Relaxed structures from a DFT study of interstitial Si in RuSi (Pm-3m)

They can include metastable forms and reference structures, such as a clean host or a free molecule. Learned potentials proposed many of the starting structures, and made any amorphous part.

A periodic cell (Ru54Si55), relaxed in r2SCAN:
109
Lattice="8.7413 8.7413 0 8.7413 0 8.7413 8.7413 -8.7413 0" pbc="T T T"
Ru 8.753 -2.907 0.005
Ru 11.645 -2.907 0.005
Si 10.199 3.788 1.339
Si 10.199 7.879 1.338
Si 10.199 -7.151 1.463
Si 7.317 -4.359 1.454
Si 13.081 -4.358 1.454
Si 10.199 -4.34 1.453
Si 7.317 -1.455 1.454
Si 10.199 -1.473 1.453
Si 13.081 -1.455 1.454
Si 4.449 -1.434 1.453
Si 15.95 -1.435 1.454
Si 10.199 1.337 1.463
Si 7.272 1.448 1.451
Si 13.126 1.448 1.451
Si 4.385 1.479 1.451
Si 16.013 1.479 1.451
Si 7.208 4.363 1.454
Si 13.19 4.362 1.453
Si 10.198 5.834 1.899
Ru 8.748 -5.819 2.906
Ru 11.65 -5.819 2.906
Ru 14.542 -5.83 2.912
Ru 6.013 -2.907 2.902
Ru 8.8 -2.907 2.92
Ru 11.598 -2.907 2.92
Ru 14.385 -2.907 2.902
Ru 2.97 0.026 2.932
Ru 5.856 0.017 2.912
Ru 8.748 0.005 2.906
Ru 11.65 0.005 2.906
Ru 14.542 0.017 2.912
Ru 17.428 0.026 2.932
Ru 8.687 2.902 2.933
Ru 11.711 2.902 2.932
Ru 14.597 2.911 2.912
Ru 17.072 -2.907 3.048
Ru 12.067 5.835 3.046
Si 18.94 -1.563 4.272
Si 10.199 4.491 4.272
Si 13.114 -7.264 4.372
Si 10.199 -4.364 4.368
Si 13.076 -4.35 4.365
Si 15.939 -4.421 4.426
Si 7.322 -1.464 4.365
Si 13.076 -1.463 4.365
Si 10.199 -1.45 4.368
Si 15.939 -1.393 4.426
Si 7.284 1.451 4.372
Si 10.199 1.474 4.367
Si 13.114 1.451 4.372
Si 16.026 1.477 4.372
Si 18.94 1.454 4.367
Si 13.2 4.321 4.426
Si 16.063 4.391 4.365
Si 13.2 7.348 4.426
Ru 11.652 -5.823 5.813
Ru 14.553 -5.822 5.828
Ru 8.755 -2.907 5.837
Ru 11.643 -2.907 5.837
Ru 14.542 -2.907 5.839
Ru 5.845 0.009 5.828
Ru 8.746 0.009 5.813
Ru 11.652 0.009 5.813
Ru 14.553 0.009 5.828
Ru 17.483 0 5.815
Ru 20.397 -0.001 5.815
Ru 8.742 2.928 5.815
Ru 11.656 2.928 5.815
Ru 14.586 2.919 5.828
Ru 17.487 2.919 5.813
Ru 14.597 5.834 5.838
Ru 17.458 -2.907 5.854
Ru 20.422 -2.907 5.853
Si 16.02 -7.225 7.247
Si 16.02 1.411 7.247
Si 18.94 1.432 7.249
Si 21.86 1.411 7.247
Si 10.199 1.496 7.249
Si 13.119 1.517 7.247
Si 13.11 -4.355 7.286
Si 16.033 -4.352 7.28
Si 18.94 -4.339 7.253
Si 10.199 -1.454 7.283
Si 13.11 -1.459 7.286
Si 16.033 -1.462 7.28
Si 18.94 -1.474 7.253
Si 21.848 -1.462 7.28
Si 13.106 4.389 7.28
Si 16.029 4.387 7.286
Si 18.941 4.382 7.284
Si 16.029 7.282 7.286
Ru 17.427 -8.681 8.68
Ru 14.584 -5.82 8.735
Ru 17.488 -5.804 8.729
Ru 20.392 -5.804 8.729
Ru 11.734 -2.907 8.715
Ru 14.602 -2.907 8.736
Ru 23.279 -2.907 8.736
Ru 14.584 0.006 8.735
Ru 17.488 -0.01 8.729
Ru 20.392 -0.01 8.729
Ru 23.296 0.006 8.735
Ru 11.712 0.06 8.68
Ru 14.555 2.922 8.735
Ru 17.427 2.868 8.68
Ru 20.454 2.868 8.68
Ru 17.405 5.835 8.715

A periodic cell (Ru54Si55), relaxed in r2SCAN:
109
Lattice="8.7413 8.7413 0 8.7413 0 8.7413 8.7413 -8.7413 0" pbc="T T T"
Ru 8.668 -5.839 0.018
Ru 5.839 -2.918 0.007
Ru 8.751 -2.945 0
Ru 11.645 -2.945 0
Ru 14.558 -2.919 0.007
Ru 3.299 -0.096 0.024
Ru 17.097 -0.094 0.025
Ru 2.986 2.901 0.018
Ru 5.873 2.923 0.017
Ru 8.755 2.908 0.018
Ru 11.64 2.908 0.018
Ru 14.523 2.923 0.017
Ru 8.724 5.811 0.004
Ru 11.672 5.81 0.004
Si 10.198 -4.389 1.44
Si 7.318 -1.472 1.431
Si 13.078 -1.472 1.431
Si 10.198 1.464 1.432
Si 10.198 7.392 1.353
Si 7.299 -4.388 1.455
Si 13.097 -4.388 1.455
Si 4.424 -1.526 1.537
Si 10.198 -1.472 1.452
Si 15.972 -1.526 1.537
Si 4.445 1.459 1.476
Si 7.314 1.453 1.459
Si 13.082 1.453 1.459
Si 15.951 1.46 1.477
Si 7.292 4.373 1.46
Si 10.198 4.392 1.469
Si 13.104 4.373 1.46
Si 10.198 -7.216 1.712
Ru 11.662 -5.814 2.936
Ru 14.556 -5.826 2.914
Ru 5.856 -2.915 2.919
Ru 8.748 -2.915 2.919
Ru 11.648 -2.915 2.919
Ru 14.54 -2.915 2.919
Ru 2.933 -0.002 2.915
Ru 5.84 -0.004 2.924
Ru 8.734 -0.016 2.902
Ru 11.662 -0.016 2.902
Ru 14.555 -0.004 2.924
Ru 17.462 -0.002 2.916
Ru 8.722 2.913 2.922
Ru 11.674 2.913 2.922
Ru 14.581 2.915 2.915
Ru 17.475 2.927 2.936
Ru 8.744 5.826 2.919
Ru 11.652 5.826 2.919
Si 10.198 1.388 4.132
Si 15.972 -4.305 4.301
Si 13.165 4.437 4.301
Si 13.082 -7.283 4.379
Si 10.198 -4.358 4.387
Si 13.078 -4.359 4.407
Si 16.033 -1.463 4.378
Si 18.939 -1.481 4.369
Si 7.299 -1.443 4.383
Si 10.198 -1.441 4.398
Si 13.096 -1.443 4.383
Si 18.939 1.447 4.407
Si 7.211 1.451 4.362
Si 13.185 1.451 4.362
Si 16.055 1.458 4.379
Si 16.059 4.383 4.407
Si 13.104 7.279 4.377
Si 10.198 4.261 4.484
Ru 14.386 -5.841 5.84
Ru 17.098 -5.737 5.813
Ru 8.751 -2.886 5.838
Ru 11.645 -2.886 5.838
Ru 14.558 -2.912 5.831
Ru 17.465 -2.9 5.834
Ru 20.413 -2.9 5.834
Ru 8.669 0.009 5.82
Ru 11.727 0.009 5.82
Ru 14.615 -0.013 5.821
Ru 17.497 0.002 5.82
Ru 20.382 0.003 5.82
Ru 23.264 -0.013 5.821
Ru 14.751 2.9 5.84
Ru 17.54 2.928 5.842
Ru 20.338 2.928 5.842
Ru 12.039 3.005 5.813
Ru 14.579 5.829 5.831
Si 10.198 1.945 6.362
Si 18.939 -4.405 7.223
Si 13.183 -1.485 7.243
Si 15.955 7.257 7.243
Si 15.893 -7.286 7.289
Si 13.075 -4.371 7.288
Si 15.955 -4.347 7.335
Si 16.063 -1.46 7.291
Si 18.939 -1.476 7.271
Si 21.816 -1.46 7.291
Si 13.244 1.455 7.289
Si 16.086 1.455 7.29
Si 18.939 1.455 7.29
Si 21.792 1.455 7.29
Si 13.182 4.395 7.335
Si 16.063 4.37 7.288
Si 18.939 4.387 7.308
Si 10.198 -1.424 7.356
Si 10.198 0.965 8.227
Ru 14.752 0.011 8.74
Ru 17.54 -0.017 8.737
Ru 20.338 -0.017 8.737
Ru 23.126 0.01 8.74

A periodic cell (Ru54Si55), relaxed in r2SCAN:
109
Lattice="8.7413 8.7413 0 8.7413 0 8.7413 8.7413 -8.7413 0" pbc="T T T"
Ru 11.654 -2.94 0.007
Ru 8.742 -0.009 0
Ru 14.566 -0.009 0
Ru 11.654 2.892 0.005
Ru 11.654 -0.023 0.051
Si 9.609 -7.182 1.45
Si 7.251 -4.352 1.451
Si 10.201 -4.386 1.451
Si 13.107 -4.387 1.451
Si 7.274 -1.47 1.451
Si 10.197 -1.471 1.451
Si 13.111 -1.471 1.451
Si 16.034 -1.47 1.451
Si 4.256 -1.375 1.451
Si 2.913 0.997 1.451
Si 7.41 1.434 1.451
Si 10.22 1.444 1.451
Si 13.087 1.444 1.451
Si 15.898 1.434 1.451
Si 4.958 1.559 1.451
Si 7.316 4.389 1.451
Si 10.221 4.386 1.451
Si 13.087 4.386 1.451
Si 10.311 7.367 1.451
Ru 8.738 -2.916 2.904
Ru 11.654 -2.94 2.894
Ru 14.57 -2.916 2.904
Ru 8.742 -0.009 2.901
Ru 11.654 -0.023 2.85
Ru 14.566 -0.009 2.902
Ru 8.757 2.909 2.902
Ru 11.654 2.892 2.897
Ru 14.551 2.909 2.903
Ru 8.748 5.823 2.907
Ru 11.654 5.784 2.933
Ru 14.56 5.823 2.908
Ru 11.654 -5.818 2.986
Ru 14.621 -5.783 2.964
Ru 5.845 -0.036 2.963
Ru 17.463 -0.035 2.963
Ru 17.429 2.959 2.964
Ru 20.395 -0.15 3.319
Si 10.211 -1.468 4.328
Si 13.097 -1.468 4.328
Si 10.202 1.443 4.333
Si 13.106 1.443 4.333
Si 13.126 -7.298 4.442
Si 10.206 -4.389 4.362
Si 13.102 -4.389 4.362
Si 16.078 -4.35 4.371
Si 7.296 -1.475 4.365
Si 16.012 -1.475 4.365
Si 7.299 1.446 4.378
Si 16.009 1.446 4.378
Si 18.923 1.444 4.442
Si 10.209 4.358 4.358
Si 13.099 4.358 4.358
Si 15.972 4.391 4.371
Si 18.881 -1.529 4.452
Si 13.168 7.212 4.452
Ru 11.654 -0.005 5.636
Ru 14.567 -5.838 5.836
Ru 8.738 -2.931 5.804
Ru 11.654 -2.942 5.793
Ru 14.57 -2.931 5.804
Ru 17.48 -2.931 5.838
Ru 8.731 -0.015 5.794
Ru 14.578 -0.015 5.794
Ru 17.472 -0.015 5.849
Ru 8.741 2.903 5.807
Ru 11.654 2.902 5.789
Ru 14.567 2.903 5.807
Ru 17.482 2.903 5.836
Ru 11.654 5.8 5.849
Ru 14.57 5.81 5.838
Ru 14.578 8.727 5.849
Ru 20.395 2.902 5.854
Ru 20.395 -0.005 6.006
Si 10.14 -1.529 7.191
Si 13.168 -1.529 7.191
Si 10.182 1.444 7.201
Si 13.126 1.444 7.201
Si 16.009 -7.296 7.265
Si 13.099 -4.383 7.285
Si 15.972 -4.35 7.272
Si 18.947 -4.389 7.281
Si 16.038 -1.475 7.277
Si 18.952 -1.468 7.315
Si 21.839 -1.468 7.315
Si 16.04 1.446 7.265
Si 18.944 1.443 7.31
Si 21.847 1.443 7.31
Si 13.102 4.352 7.281
Si 16.078 4.391 7.272
Si 18.95 4.358 7.284
Si 16.012 7.266 7.277
Ru 11.654 -0.15 8.324
Ru 17.429 -5.782 8.678
Ru 14.56 -2.918 8.735
Ru 17.479 -2.916 8.739
Ru 8.721 -0.035 8.68
Ru 14.587 -0.036 8.68
Ru 11.654 2.923 8.657
Ru 17.498 2.909 8.74
Ru 23.292 2.909 8.74
Ru 14.621 2.959 8.679
Ru 14.57 5.825 8.739
Ru 17.489 5.823 8.735
Ru 20.395 5.784 8.71

A periodic cell (Ru54Si55), relaxed in r2SCAN:
109
Lattice="8.7413 8.7413 0 8.7413 0 8.7413 8.7413 -8.7413 0" pbc="T T T"
Ru 5.853 -2.934 -0.001
Ru 8.745 -2.923 0.005
Ru 11.647 -2.923 0.005
Ru 14.539 -2.934 -0.001
Ru 6.01 -0.011 0.009
Ru 14.382 -0.011 0.009
Ru 5.853 2.913 -0.001
Ru 8.745 2.901 0.005
Ru 11.647 2.901 0.005
Ru 14.539 2.913 -0.001
Si 1.455 -0.011 1.011
Si 10.196 -4.255 1.448
Si 10.196 4.233 1.448
Si 7.269 -4.366 1.46
Si 13.123 -4.366 1.46
Si 4.446 -1.483 1.457
Si 7.314 -1.462 1.457
Si 13.078 -1.462 1.457
Si 15.946 -1.483 1.457
Si 10.196 -1.444 1.458
Si 7.314 1.441 1.457
Si 10.196 1.422 1.458
Si 13.078 1.441 1.457
Si 4.446 1.461 1.457
Si 15.946 1.461 1.457
Si 7.269 4.344 1.46
Si 13.123 4.344 1.46
Si 10.196 -6.707 1.573
Si 10.196 6.685 1.572
Ru 5.84 -2.924 2.917
Ru 8.744 -2.908 2.923
Ru 11.648 -2.908 2.923
Ru 14.552 -2.924 2.917
Ru 2.99 -0.011 2.938
Ru 5.858 -0.011 2.916
Ru 8.75 -0.011 2.906
Ru 11.642 -0.011 2.906
Ru 14.534 -0.011 2.916
Ru 17.402 -0.011 2.938
Ru 5.84 2.902 2.917
Ru 8.744 2.886 2.923
Ru 11.648 2.886 2.923
Ru 14.552 2.902 2.917
Ru 11.71 -5.786 2.973
Ru 17.424 -2.977 2.972
Ru 17.424 2.956 2.972
Ru 11.71 5.764 2.972
Si 13.107 -7.304 4.366
Si 16.017 -4.434 4.405
Si 10.196 -4.349 4.403
Si 13.116 -4.329 4.405
Si 7.289 -1.456 4.372
Si 13.104 -1.456 4.372
Si 16.026 -1.459 4.366
Si 18.937 -1.463 4.369
Si 10.196 -1.444 4.4
Si 7.289 1.434 4.372
Si 10.196 1.422 4.4
Si 13.103 1.434 4.372
Si 16.026 1.437 4.366
Si 18.937 1.442 4.369
Si 10.196 4.328 4.403
Si 13.116 4.307 4.405
Si 16.017 4.413 4.405
Si 13.107 7.282 4.366
Ru 14.55 -5.836 5.824
Ru 11.653 -2.917 5.837
Ru 14.584 -2.926 5.824
Ru 17.484 -2.927 5.839
Ru 20.39 -2.927 5.839
Ru 8.714 -0.011 5.798
Ru 11.678 -0.011 5.799
Ru 14.594 -0.011 5.814
Ru 17.494 -0.011 5.816
Ru 20.381 -0.011 5.816
Ru 23.28 -0.011 5.814
Ru 8.739 2.896 5.837
Ru 11.653 2.896 5.837
Ru 14.584 2.905 5.824
Ru 17.485 2.905 5.839
Ru 20.39 2.905 5.839
Ru 14.55 5.815 5.824
Ru 17.481 5.824 5.837
Si 15.936 -7.238 7.226
Si 13.197 -1.525 7.226
Si 13.197 1.503 7.226
Si 15.936 7.216 7.226
Si 13.111 -4.395 7.28
Si 16.023 -4.369 7.28
Si 18.937 -4.391 7.285
Si 16.06 -1.454 7.287
Si 18.937 -1.468 7.284
Si 21.814 -1.454 7.287
Si 16.06 1.432 7.287
Si 18.937 1.446 7.284
Si 21.814 1.432 7.287
Si 16.023 4.347 7.28
Si 13.111 4.373 7.28
Si 18.937 4.369 7.285
Si 10.196 -1.355 7.381
Si 10.196 1.333 7.381
Ru 12.064 -0.011 8.605
Ru 25.81 -0.011 8.605
Ru 17.425 -5.82 8.72
Ru 11.708 -2.944 8.72
Ru 17.538 -0.011 8.732
Ru 20.337 -0.011 8.732
Ru 11.708 2.922 8.72
Ru 17.425 5.798 8.72
